Relaxed structures from a DFT study of these cases:
- tricarbonyl(trimethylenemethane)ruthenium adsorbed on a full inhibitor layer of (dimethylamino)trimethylsilane (bound by SiMe3(NMe2) + H* → SiC3H9* + C2H7N; 2.8 per nm²) on Cu2O(100) with 5.6 bridging OH per nm² (a model of copper's native oxide)
- the reaction Ru(tmm)(CO)3 → Ru(tmm)(CO)2* + CO (Ru(tmm)(CO)3 = tricarbonyl(trimethylenemethane)ruthenium) at a full inhibitor layer of (dimethylamino)trimethylsilane (bound by SiMe3(NMe2) + H* → SiC3H9* + C2H7N; 2.8 per nm²) on Cu2O(100) with 5.6 bridging OH per nm² (a model of copper's native oxide)
- the reaction O-H* + Ru(tmm)(CO)3 → O-Ru(CO)3(tmm·H)* (Ru(tmm)(CO)3 = tricarbonyl(trimethylenemethane)ruthenium) at a full inhibitor layer of (dimethylamino)trimethylsilane (bound by SiMe3(NMe2) + H* → SiC3H9* + C2H7N; 2.8 per nm²) on Cu2O(100) with 5.6 bridging OH per nm² (a model of copper's native oxide)
- tricarbonyl(trimethylenemethane)ruthenium adsorbed on a full inhibitor layer of (dimethylamino)trimethylsilane (bound by SiMe3(NMe2) + H* → SiC3H9* + C2H7N; 2.8 per nm²), less one molecule per cell, on Cu2O(100) with 5.6 bridging OH per nm² (a model of copper's native oxide)
- the reaction O-H* + Ru(tmm)(CO)3 → O-Ru(CO)3(tmm·H)* (Ru(tmm)(CO)3 = tricarbonyl(trimethylenemethane)ruthenium) at a full inhibitor layer of (dimethylamino)trimethylsilane (bound by SiMe3(NMe2) + H* → SiC3H9* + C2H7N; 2.8 per nm²), less one molecule per cell, on Cu2O(100) with 5.6 bridging OH per nm² (a model of copper's native oxide)
- the reaction Ru(tmm)(CO)3 → Ru(tmm)(CO)2* + CO (Ru(tmm)(CO)3 = tricarbonyl(trimethylenemethane)ruthenium) at a full inhibitor layer of (dimethylamino)trimethylsilane (bound by SiMe3(NMe2) + H* → SiC3H9* + C2H7N; 2.8 per nm²), less one molecule per cell, on Cu2O(100) with 5.6 bridging OH per nm² (a model of copper's native oxide)

They can include metastable forms and reference structures, such as a clean host or a free molecule. Learned potentials proposed many of the starting structures, and made any amorphous part.

A slab (C9Cu64H40O40Si3), relaxed in r2SCAN+rVV10 with the first 56 atoms held:
156
Lattice="11.9648 0 0 0 11.9648 0 0 0 25" pbc="T T F"
H 2.984 0.804 6.008
H 8.967 0.816 6.012
H 5.975 3.802 6.002
H 11.955 3.81 6.005
H 2.991 6.791 6.003
H 8.97 6.787 6
H 5.982 9.79 6.003
H 11.963 9.783 6.015
O 5.976 2.989 6.521
O 11.957 2.994 6.521
O 2.989 5.976 6.522
O 8.971 5.975 6.521
O 5.98 8.975 6.521
O 11.962 8.967 6.53
O 2.984 11.954 6.526
O 8.966 11.963 6.525
Cu 1.565 0.014 7.71
Cu 4.402 0.014 7.711
Cu 7.549 0.019 7.712
Cu 10.384 0.017 7.71
Cu 1.411 3.013 7.706
Cu 4.558 3.011 7.706
Cu 7.394 3.013 7.707
Cu 10.54 3.014 7.707
Cu 1.57 6.001 7.707
Cu 4.406 5.999 7.708
Cu 7.552 5.999 7.706
Cu 10.388 6.001 7.708
Cu 1.416 8.988 7.714
Cu 4.563 8.997 7.707
Cu 7.397 8.995 7.708
Cu 10.542 8.988 7.713
O 5.975 0.001 8.656
O 2.984 2.989 8.651
O 8.967 2.991 8.653
O 5.98 5.982 8.652
O 11.962 5.983 8.652
O 2.992 8.972 8.655
O 8.968 8.971 8.656
O 11.957 11.963 8.655
Cu 2.983 1.487 9.713
Cu 5.978 1.505 9.71
Cu 8.969 1.488 9.714
Cu 11.959 1.503 9.708
Cu 2.985 4.491 9.708
Cu 5.98 4.481 9.716
Cu 8.97 4.493 9.71
Cu 11.96 4.482 9.714
Cu 2.989 7.469 9.715
Cu 5.978 7.486 9.708
Cu 8.969 7.469 9.718
Cu 11.961 7.485 9.71
Cu 2.986 10.476 9.71
Cu 5.977 10.463 9.717
Cu 8.969 10.476 9.71
Cu 11.958 10.46 9.715
O 5.967 2.99 10.785
O 11.9 2.99 10.785
O 3.003 5.978 10.789
O 8.946 5.977 10.791
O 0.029 8.97 10.792
O 6.022 8.97 10.794
O 3 11.961 10.79
O 8.948 11.963 10.789
Cu 1.494 0.002 11.846
Cu 1.442 2.982 11.829
Cu 4.458 2.984 11.823
Cu 1.496 5.964 11.843
Cu 1.539 8.965 11.844
Cu 10.445 0 11.855
Cu 7.426 2.983 11.887
Cu 10.414 2.984 11.871
Cu 4.484 6.012 11.882
Cu 7.476 5.981 11.894
Cu 10.445 5.963 11.855
Cu 4.544 8.966 11.881
Cu 7.524 8.963 11.858
Cu 10.506 8.964 11.868
Cu 4.483 11.916 11.881
Cu 7.477 11.947 11.892
O 11.954 0.016 12.905
O 2.954 2.98 12.87
O 8.917 2.98 12.945
O 11.956 5.944 12.902
O 3.036 8.964 12.921
O 9.015 8.96 12.936
O 5.978 6.015 12.962
O 5.978 11.907 12.959
Cu 2.903 1.414 13.827
Cu 2.898 4.546 13.827
Cu 2.915 7.384 13.849
Cu 0.068 7.523 13.839
Cu 0.072 10.401 13.84
Cu 2.916 10.544 13.85
Cu 9.019 1.414 13.889
Cu 5.808 1.53 13.86
Cu 11.956 1.578 13.873
Cu 5.81 4.424 13.858
Cu 11.961 4.383 13.871
Cu 9.017 4.546 13.89
Cu 9.07 7.373 13.873
Cu 6.224 7.556 13.931
Cu 6.226 10.366 13.925
Cu 9.065 10.549 13.87
O 2.79 0.006 15.018
O 5.582 2.977 14.972
O 2.784 5.956 15.015
O 0.216 8.961 14.977
O 9.079 0.001 15.075
O 11.92 2.981 15.08
O 9.084 5.957 15.079
O 6.503 8.962 15.09
H 9.928 0.038 15.536
H 9.935 5.916 15.535
H 3.549 0.044 15.614
H 0.772 2.981 15.595
H 3.539 5.922 15.615
H 3.847 8.096 16.417
H 3.839 9.848 16.414
H 9.592 8.06 16.54
H 9.579 9.816 16.492
Si 5.688 2.985 16.621
Si 11.911 8.962 16.609
H 7.975 2.073 16.728
H 7.996 3.84 16.714
Si 6.148 8.978 16.711
H 7.037 11.305 16.729
H 5.142 0.573 16.818
H 5.193 5.41 16.76
H 7.136 6.692 16.778
H 0.294 6.52 16.881
C 4.289 8.975 16.898
C 10.078 8.953 16.943
H 0.248 11.41 16.891
H 3.698 1.588 17.066
C 7.479 2.965 17.122
H 3.734 4.43 17.069
H 1.784 7.397 17.185
H 1.763 10.563 17.151
C 4.768 1.494 17.272
C 4.81 4.51 17.25
C 0.705 7.425 17.341
C 0.689 10.511 17.334
C 6.869 7.451 17.52
C 6.861 10.529 17.479
H 3.979 8.975 17.947
H 9.882 8.981 18.019
H 7.821 10.326 17.953
H 7.779 7.691 18.069
H 7.607 2.973 18.208
H 6.163 7.005 18.224
H 6.193 10.935 18.242
H 4.955 4.645 18.325
H 4.89 1.388 18.353
H 0.512 7.37 18.417
H 0.522 10.555 18.414

A slab (C9Cu64H40O40Si3), relaxed in r2SCAN+rVV10 with the first 56 atoms held:
156
Lattice="11.9648 0 0 0 11.9648 0 0 0 25" pbc="T T F"
H 2.984 0.804 6.008
H 8.967 0.816 6.012
H 5.975 3.802 6.002
H 11.955 3.81 6.005
H 2.991 6.791 6.003
H 8.97 6.787 6
H 5.982 9.79 6.003
H 11.963 9.783 6.015
O 5.976 2.989 6.521
O 11.957 2.994 6.521
O 2.989 5.976 6.522
O 8.971 5.975 6.521
O 5.98 8.975 6.521
O 11.962 8.967 6.53
O 2.984 11.954 6.526
O 8.966 11.963 6.525
Cu 1.565 0.014 7.71
Cu 4.402 0.014 7.711
Cu 7.549 0.019 7.712
Cu 10.384 0.017 7.71
Cu 1.411 3.013 7.706
Cu 4.558 3.011 7.706
Cu 7.394 3.013 7.707
Cu 10.54 3.014 7.707
Cu 1.57 6.001 7.707
Cu 4.406 5.999 7.708
Cu 7.552 5.999 7.706
Cu 10.388 6.001 7.708
Cu 1.416 8.988 7.714
Cu 4.563 8.997 7.707
Cu 7.397 8.995 7.708
Cu 10.542 8.988 7.713
O 5.975 0.001 8.656
O 2.984 2.989 8.651
O 8.967 2.991 8.653
O 5.98 5.982 8.652
O 11.962 5.983 8.652
O 2.992 8.972 8.655
O 8.968 8.971 8.656
O 11.957 11.963 8.655
Cu 2.983 1.487 9.713
Cu 5.978 1.505 9.71
Cu 8.969 1.488 9.714
Cu 11.959 1.503 9.708
Cu 2.985 4.491 9.708
Cu 5.98 4.481 9.716
Cu 8.97 4.493 9.71
Cu 11.96 4.482 9.714
Cu 2.989 7.469 9.715
Cu 5.978 7.486 9.708
Cu 8.969 7.469 9.718
Cu 11.961 7.485 9.71
Cu 2.986 10.476 9.71
Cu 5.977 10.463 9.717
Cu 8.969 10.476 9.71
Cu 11.958 10.46 9.715
O 5.966 2.991 10.788
O 11.899 2.989 10.786
O 3.007 5.977 10.788
O 8.956 5.977 10.79
O 0.017 8.97 10.792
O 6.015 8.971 10.792
O 2.998 11.961 10.79
O 8.965 11.963 10.79
Cu 1.441 2.976 11.831
Cu 4.455 2.982 11.827
Cu 1.505 5.954 11.848
Cu 1.526 8.957 11.842
Cu 7.428 2.977 11.892
Cu 10.415 2.973 11.875
Cu 4.493 5.999 11.875
Cu 7.486 5.974 11.892
Cu 10.457 5.955 11.85
Cu 4.534 8.956 11.876
Cu 7.515 8.972 11.858
Cu 10.494 8.971 11.869
Cu 4.492 11.933 11.865
Cu 1.502 11.96 11.861
Cu 7.491 11.959 11.886
Cu 10.455 11.962 11.867
O 11.963 0.007 12.92
O 2.949 2.97 12.876
O -0.001 5.924 12.903
O 3.022 8.944 12.915
O 9.003 8.981 12.939
O 5.988 11.951 12.944
O 8.92 2.964 12.952
O 5.987 6.006 12.954
Cu 2.964 1.403 13.834
Cu 5.832 1.581 13.843
Cu 2.923 4.534 13.838
Cu 2.94 7.363 13.848
Cu 0.067 7.505 13.836
Cu 2.988 10.53 13.84
Cu 8.993 1.403 13.909
Cu 0.016 1.562 13.893
Cu 0.017 4.366 13.877
Cu 5.812 4.441 13.892
Cu 9.04 4.538 13.881
Cu 9.084 7.388 13.862
Cu 6.183 7.592 13.865
Cu 0.075 10.393 13.852
Cu 6.169 10.416 13.93
Cu 9.034 10.559 13.889
O 5.595 2.996 15.006
O 2.837 5.943 15.03
O 0.195 8.942 14.974
O 2.981 11.952 15.024
O 11.956 2.969 15.093
O 9.149 5.962 15.052
O 6.397 8.991 15.06
O 9.035 11.963 15.107
H 3.829 0.011 15.487
H 10.023 5.921 15.462
H 9.881 0.03 15.573
H 0.811 2.971 15.602
H 3.602 5.91 15.618
H 3.625 8.378 16.188
H 6.205 6.334 16.422
H 9.556 9.75 16.549
H 5.744 0.442 16.566
H 9.61 7.993 16.569
Si 11.907 8.939 16.61
H 8.147 2.583 16.745
Si 5.718 2.925 16.654
Si 6.034 8.796 16.665
H 3.887 10.024 16.75
H 7.769 4.308 16.756
H 0.27 6.504 16.917
C 4.192 8.985 16.903
H 1.682 10.676 16.946
H 3.461 3.863 17.019
C 10.081 8.892 16.976
H 0.075 11.381 16.992
H 7.676 6.997 17.091
C 6.589 7.076 17.129
H 1.792 7.35 17.121
H 7.413 10.823 17.092
H 4.18 1.05 17.177
C 5.264 1.196 17.198
C 7.463 3.335 17.152
H 4.675 5.129 17.276
C 0.725 7.408 17.334
C 0.664 10.512 17.303
C 4.456 4.071 17.424
C 6.918 10.071 17.711
H 3.881 8.701 17.913
H 6.26 6.794 18.133
H 9.906 8.9 18.056
H 5.596 1.009 18.222
H 7.591 3.354 18.237
H 7.683 9.604 18.331
H 0.586 7.379 18.418
H 0.677 10.498 18.397
H 6.218 10.587 18.371
H 4.412 3.907 18.505

A slab (C16Cu64H46O43RuSi3), relaxed in r2SCAN+rVV10 with the first 56 atoms held:
173
Lattice="11.9648 0 0 0 11.9648 0 0 0 27.5" pbc="T T F"
H 2.984 0.804 6.008
H 8.967 0.816 6.012
H 5.975 3.802 6.002
H 11.955 3.81 6.005
H 2.991 6.791 6.003
H 8.97 6.787 6
H 5.982 9.79 6.003
H 11.963 9.783 6.015
O 5.976 2.989 6.521
O 11.957 2.994 6.521
O 2.989 5.976 6.522
O 8.971 5.975 6.521
O 5.98 8.975 6.521
O 11.962 8.967 6.53
O 2.984 11.954 6.526
O 8.966 11.963 6.525
Cu 1.565 0.014 7.71
Cu 4.402 0.014 7.711
Cu 7.549 0.019 7.711
Cu 10.384 0.017 7.71
Cu 1.411 3.013 7.706
Cu 4.558 3.011 7.706
Cu 7.394 3.013 7.707
Cu 10.54 3.014 7.707
Cu 1.57 6.001 7.706
Cu 4.406 5.999 7.708
Cu 7.552 5.999 7.706
Cu 10.388 6.001 7.708
Cu 1.416 8.988 7.714
Cu 4.563 8.997 7.706
Cu 7.397 8.995 7.708
Cu 10.542 8.988 7.713
O 5.975 0.001 8.656
O 2.984 2.989 8.651
O 8.967 2.991 8.653
O 5.98 5.982 8.652
O 11.962 5.983 8.652
O 2.992 8.972 8.655
O 8.968 8.971 8.656
O 11.957 11.963 8.655
Cu 2.983 1.487 9.713
Cu 5.978 1.505 9.71
Cu 8.969 1.488 9.714
Cu 11.959 1.503 9.708
Cu 2.985 4.491 9.708
Cu 5.98 4.481 9.716
Cu 8.97 4.493 9.71
Cu 11.96 4.482 9.714
Cu 2.989 7.469 9.715
Cu 5.978 7.486 9.708
Cu 8.969 7.469 9.718
Cu 11.961 7.485 9.71
Cu 2.986 10.476 9.71
Cu 5.977 10.463 9.717
Cu 8.969 10.476 9.71
Cu 11.958 10.46 9.715
O 2.81 0 10.777
O 6 2.993 10.796
O 11.936 2.987 10.782
O 2.912 5.98 10.795
O 9.061 5.978 10.79
O 0.006 8.966 10.784
O 6.13 8.97 10.78
O 8.973 11.959 10.804
Cu 4.353 0.031 11.766
Cu 7.4 0.007 11.774
Cu 10.442 2.91 11.838
Cu 1.485 3.042 11.812
Cu 4.464 3.038 11.818
Cu 4.471 5.992 11.79
Cu 7.526 5.965 11.798
Cu 1.54 8.961 11.785
Cu 4.602 8.991 11.797
Cu 1.371 0.069 11.94
Cu 7.486 2.918 11.887
Cu 1.451 5.87 11.935
Cu 10.498 5.892 11.945
Cu 7.623 8.993 11.874
Cu 10.549 9.006 11.935
Cu 10.429 11.946 11.938
O 5.864 0.066 12.795
O 6.006 5.976 12.822
O 3.065 9.017 12.795
O 2.958 3.089 12.892
O 8.998 2.777 12.956
O 9.086 9.053 13.024
O 11.877 0.021 13.069
O 11.947 5.759 13.074
Cu 6.071 7.588 13.733
Cu 3.05 1.474 13.761
Cu 5.772 1.649 13.771
Cu 5.907 4.437 13.835
Cu 8.842 4.4 13.79
Cu 3.169 4.689 13.798
Cu 0.341 7.392 13.842
Cu 8.833 7.396 13.787
Cu 3.176 7.472 13.78
Cu 0.296 10.333 13.817
Cu 5.894 10.451 13.775
Cu 3.03 10.581 13.768
Cu 8.504 1.296 13.916
Cu 11.855 4.103 13.907
Cu 8.553 10.578 13.903
Cu 10.995 0.637 14.65
H 0.876 2.197 14.716
O 8.563 5.889 14.819
O 2.934 0.052 14.937
O 11.928 2.49 14.883
O 0.689 8.874 14.896
O 6.151 9.015 14.919
O 5.64 3.042 15.013
O 3.331 6.1 15.004
O 7.771 11.907 14.957
H 4.232 6.098 15.355
H 3.706 0.061 15.518
H 9.114 5.87 15.614
H 2.627 3.309 15.84
H 9.875 9.452 15.949
H 8.021 11.871 15.886
H 10.045 7.711 16.058
C 10.351 0.126 16.214
H 8.42 2.24 16.243
H 5.557 0.375 16.345
H 3.514 8.648 16.328
H 6.181 6.345 16.357
C 10.342 8.65 16.528
Si 0.235 8.791 16.497
Si 5.993 2.808 16.616
H 0.827 6.397 16.639
Si 5.977 8.847 16.555
C 2.171 3.8 16.7
H 8.168 3.914 16.728
H 0.805 11.192 16.732
H 2.035 1.126 16.834
H 2.344 4.863 16.773
C 7.828 2.888 16.895
H 3.976 10.25 16.897
C 10.941 4.652 16.996
C 6.51 7.131 17.042
C 4.198 9.183 16.993
C 5.268 1.147 17.065
H 4.179 1.236 17.097
Ru 0.062 3.143 17.099
O 10.216 5.55 17.143
H 7.602 7.075 17.07
H 4.595 4.803 17.245
H 8.115 9.873 17.249
O 9.876 11.716 17.181
C 0.986 7.274 17.269
H 2.061 7.38 17.419
C 0.819 10.32 17.389
H 6.805 11.053 17.432
H 9.934 8.661 17.541
C 7.07 10.003 17.525
C 1.648 1.657 17.697
H 1.844 10.199 17.739
C 5.233 4.082 17.756
H 8.063 2.632 17.931
C 1.972 3.029 17.88
H 6.138 6.89 18.04
H 3.97 8.895 18.023
H 5.585 0.821 18.059
C 10.761 2.308 18.195
H 0.518 7.076 18.238
H 6.014 4.633 18.28
H 0.187 10.54 18.253
H 4.608 3.587 18.502
H 1.385 1.053 18.556
H 6.987 9.747 18.587
C 1.167 3.702 18.869
H 1.289 4.772 18.985
O 10.165 1.891 19.092
H 0.886 3.162 19.767

A slab (C15Cu64H46O42RuSi3), relaxed in r2SCAN+rVV10 with the first 56 atoms held:
171
Lattice="11.9648 0 0 0 11.9648 0 0 0 27.5" pbc="T T F"
H 2.984 0.804 6.008
H 8.967 0.816 6.012
H 5.975 3.802 6.002
H 11.955 3.81 6.005
H 2.991 6.791 6.003
H 8.97 6.787 6
H 5.982 9.79 6.003
H 11.963 9.783 6.015
O 5.976 2.989 6.521
O 11.957 2.994 6.521
O 2.989 5.976 6.522
O 8.971 5.975 6.521
O 5.98 8.975 6.521
O 11.962 8.967 6.53
O 2.984 11.954 6.526
O 8.966 11.963 6.525
Cu 1.565 0.014 7.71
Cu 4.402 0.014 7.711
Cu 7.549 0.019 7.711
Cu 10.384 0.017 7.71
Cu 1.411 3.013 7.706
Cu 4.558 3.011 7.706
Cu 7.394 3.013 7.707
Cu 10.54 3.014 7.707
Cu 1.57 6.001 7.706
Cu 4.406 5.999 7.708
Cu 7.552 5.999 7.706
Cu 10.388 6.001 7.708
Cu 1.416 8.988 7.714
Cu 4.563 8.997 7.706
Cu 7.397 8.995 7.708
Cu 10.542 8.988 7.713
O 5.975 0.001 8.656
O 2.984 2.989 8.651
O 8.967 2.991 8.653
O 5.98 5.982 8.652
O 11.962 5.983 8.652
O 2.992 8.972 8.655
O 8.968 8.971 8.656
O 11.957 11.963 8.655
Cu 2.983 1.487 9.713
Cu 5.978 1.505 9.71
Cu 8.969 1.488 9.714
Cu 11.959 1.503 9.708
Cu 2.985 4.491 9.708
Cu 5.98 4.481 9.716
Cu 8.97 4.493 9.71
Cu 11.96 4.482 9.714
Cu 2.989 7.469 9.715
Cu 5.978 7.486 9.708
Cu 8.969 7.469 9.718
Cu 11.961 7.485 9.71
Cu 2.986 10.476 9.71
Cu 5.977 10.463 9.717
Cu 8.969 10.476 9.71
Cu 11.958 10.46 9.715
O 5.995 2.991 10.793
O 11.948 2.99 10.785
O 3.011 5.977 10.795
O 8.94 5.977 10.786
O 0.043 8.97 10.785
O 6.02 8.969 10.793
O 2.929 11.962 10.793
O 8.947 11.963 10.791
Cu 1.484 2.999 11.837
Cu 4.484 2.99 11.836
Cu 10.437 5.962 11.844
Cu 1.543 8.96 11.845
Cu 4.438 11.935 11.845
Cu 7.437 11.95 11.846
Cu 1.445 0.023 11.889
Cu 10.41 0.025 11.904
Cu 7.467 2.971 11.896
Cu 10.484 2.958 11.889
Cu 7.469 5.945 11.885
Cu 1.508 5.962 11.86
Cu 4.502 5.973 11.88
Cu 4.543 8.951 11.886
Cu 7.523 8.978 11.858
Cu 10.526 8.998 11.86
O 8.984 2.932 12.94
O 2.981 3.007 12.898
O 11.943 5.933 12.89
O 3.028 8.941 12.923
O 9.033 9.017 12.914
O 5.936 11.935 12.911
O 11.907 0.075 12.967
O 5.991 5.936 12.971
Cu 3.031 1.411 13.821
Cu 5.805 1.578 13.814
Cu 9.011 7.426 13.826
Cu 0.107 7.517 13.803
Cu 6.135 7.562 13.832
Cu 0.123 10.437 13.838
Cu 3.024 10.53 13.848
Cu 8.731 1.379 13.878
Cu 0.199 1.613 13.927
Cu 0.141 4.406 13.887
Cu 5.811 4.371 13.923
Cu 9.016 4.515 13.852
Cu 3.053 4.579 13.857
Cu 3.015 7.362 13.865
Cu 6.057 10.379 13.895
Cu 8.81 10.563 13.878
O 0.285 8.962 14.918
O 3.05 0 15.019
O 8.915 5.976 14.956
O 6.289 8.959 15.044
O 8.444 11.949 15.04
O 5.533 2.941 15.053
O 0.513 3.036 15.117
O 3.032 5.965 15.086
H 1.48 3.066 15.209
H 3.903 0.01 15.474
H 3.87 5.982 15.567
H 9.582 5.961 15.654
H 9.029 0.038 15.809
H 8.428 2.628 16.099
H 3.476 8.51 16.199
H 6.127 0.239 16.327
H 5.901 6.2 16.302
H 9.601 9.801 16.341
H 9.58 8.047 16.477
Si 11.916 8.94 16.544
Si 6.005 2.712 16.631
H 7.909 4.239 16.601
Si 5.931 8.686 16.64
H 0.376 6.511 16.687
H 0.382 11.36 16.728
C 7.79 3.172 16.802
C 10.078 8.951 16.836
H 3.921 10.098 16.814
H 7.433 6.753 16.932
C 4.119 9.028 16.919
H 2.533 1.868 16.959
C 6.354 6.907 17.006
C 5.703 0.924 17.069
H 2.332 4.371 17.143
H 4.635 0.722 17.198
C 10.665 1.493 17.28
Ru 11.881 2.915 17.305
H 4.598 4.66 17.348
C 0.684 7.39 17.26
H 1.774 7.407 17.253
H 1.782 10.44 17.257
C 0.693 10.473 17.286
H 7.491 10.537 17.251
O 9.93 0.608 17.434
C 10.68 4.343 17.423
O 10.049 5.293 17.623
C 1.812 1.79 17.769
H 8.161 2.977 17.812
C 5.01 3.763 17.81
C 6.922 9.778 17.789
C 1.624 4.203 17.947
H 3.806 8.737 17.926
H 9.872 9.039 17.906
H 6.181 0.692 18.025
H 6.041 6.627 18.016
H 1.667 0.799 18.175
H 4.179 3.205 18.24
H 0.344 7.246 18.29
H 0.374 10.606 18.324
H 7.63 9.182 18.367
H 1.332 5.082 18.504
H 6.264 10.292 18.492
C 1.543 2.93 18.578
H 5.649 4.096 18.633
C 0.371 2.784 19.412
H 0.17 1.815 19.852
H 0.048 3.636 19.999

A slab (C9Cu64H40O40Si3), relaxed in r2SCAN+rVV10 with the first 56 atoms held:
156
Lattice="11.9648 0 0 0 11.9648 0 0 0 25" pbc="T T F"
H 2.984 0.804 6.008
H 8.967 0.816 6.012
H 5.975 3.802 6.002
H 11.955 3.81 6.005
H 2.991 6.791 6.003
H 8.97 6.787 6
H 5.982 9.79 6.003
H 11.963 9.783 6.015
O 5.976 2.989 6.521
O 11.957 2.994 6.521
O 2.989 5.976 6.522
O 8.971 5.975 6.521
O 5.98 8.975 6.521
O 11.962 8.967 6.53
O 2.984 11.954 6.526
O 8.966 11.963 6.525
Cu 1.565 0.014 7.71
Cu 4.402 0.014 7.711
Cu 7.549 0.019 7.712
Cu 10.384 0.017 7.71
Cu 1.411 3.013 7.706
Cu 4.558 3.011 7.706
Cu 7.394 3.013 7.707
Cu 10.54 3.014 7.707
Cu 1.57 6.001 7.707
Cu 4.406 5.999 7.708
Cu 7.552 5.999 7.706
Cu 10.388 6.001 7.708
Cu 1.416 8.988 7.714
Cu 4.563 8.997 7.707
Cu 7.397 8.995 7.708
Cu 10.542 8.988 7.713
O 5.975 0.001 8.656
O 2.984 2.989 8.651
O 8.967 2.991 8.653
O 5.98 5.982 8.652
O 11.962 5.983 8.652
O 2.992 8.972 8.655
O 8.968 8.971 8.656
O 11.957 11.963 8.655
Cu 2.983 1.487 9.713
Cu 5.978 1.505 9.71
Cu 8.969 1.488 9.714
Cu 11.959 1.503 9.708
Cu 2.985 4.491 9.708
Cu 5.98 4.481 9.716
Cu 8.97 4.493 9.71
Cu 11.96 4.482 9.714
Cu 2.989 7.469 9.715
Cu 5.978 7.486 9.708
Cu 8.969 7.469 9.718
Cu 11.961 7.485 9.71
Cu 2.986 10.476 9.71
Cu 5.977 10.463 9.717
Cu 8.969 10.476 9.71
Cu 11.958 10.46 9.715
O 5.976 2.99 10.788
O 11.96 2.99 10.791
O 3.005 5.977 10.789
O 8.984 5.977 10.792
O 5.937 8.97 10.793
O 11.932 8.971 10.793
O 3.006 11.963 10.788
O 8.978 11.962 10.79
Cu 1.526 0.019 11.873
Cu 10.475 0.016 11.858
Cu 1.484 3.004 11.868
Cu 4.488 3.015 11.863
Cu 7.468 2.984 11.855
Cu 10.462 2.974 11.86
Cu 1.521 5.968 11.873
Cu 4.49 6.006 11.874
Cu 7.503 6.016 11.879
Cu 10.484 5.964 11.857
Cu 1.45 8.962 11.874
Cu 4.439 8.954 11.867
Cu 7.42 8.955 11.877
Cu 10.428 8.962 11.852
Cu 4.501 11.937 11.862
Cu 7.495 11.922 11.873
O 0.017 0.049 12.916
O 2.987 3.032 12.922
O 8.959 2.967 12.924
O 0.019 5.955 12.93
O 5.997 6.058 12.927
O 2.94 8.944 12.939
O 8.93 8.939 12.92
O 5.999 11.889 12.933
Cu 6.007 4.428 13.771
Cu 9.061 7.357 13.848
Cu 11.918 7.548 13.849
Cu 11.913 10.423 13.826
Cu 8.969 10.525 13.845
Cu 3.011 10.552 13.835
Cu 8.974 1.395 13.877
Cu 3.048 1.454 13.853
Cu 6.005 1.511 13.853
Cu 11.929 1.599 13.899
Cu 11.945 4.393 13.898
Cu 9.052 4.536 13.873
Cu 2.99 4.582 13.904
Cu 2.951 7.372 13.9
Cu 5.834 10.31 13.869
Cu 5.822 7.568 13.951
O 6.063 2.992 14.924
O 3.047 0.021 15.014
O 11.791 8.996 14.982
O 8.923 11.929 15.05
O 11.939 2.996 15.113
O 3 5.975 15.123
O 9.128 5.951 15.061
O 5.632 8.964 15.129
H 3.893 0.018 15.481
H 9.991 5.969 15.494
H 11.102 2.997 15.595
H 2.179 5.946 15.63
H 9.72 11.913 15.595
H 8.555 9.296 16.136
H 7.14 5.48 16.393
H 2.546 8.433 16.438
H 6.339 11.635 16.361
H 5.366 5.546 16.45
H 2.331 10.184 16.527
Si 6.158 3.219 16.562
H 8.09 7.658 16.61
Si 0.142 9.064 16.603
Si 6.143 9.173 16.692
H 8.585 2.929 16.823
C 7.943 8.718 16.836
H 11.627 11.472 16.809
H 7.786 1.357 16.899
H 3.729 2.99 16.897
C 6.25 5.05 16.862
H 11.945 6.608 16.908
C 1.967 9.228 16.916
C 5.881 10.976 17.107
C 7.707 2.4 17.21
H 10.383 7.389 17.228
H 10.169 10.522 17.205
H 4.807 11.181 17.16
H 4.529 1.456 17.256
H 4.516 7.404 17.344
C 11.255 10.571 17.31
C 4.613 2.539 17.358
C 11.463 7.481 17.364
H 8.315 8.904 17.849
H 6.289 5.275 17.932
C 5.131 8.133 17.874
H 2.178 9.194 17.989
H 6.302 11.237 18.082
H 7.75 2.437 18.303
H 4.587 2.769 18.427
H 11.668 7.438 18.437
H 11.478 10.684 18.375
H 4.465 8.76 18.469
H 5.779 7.582 18.559
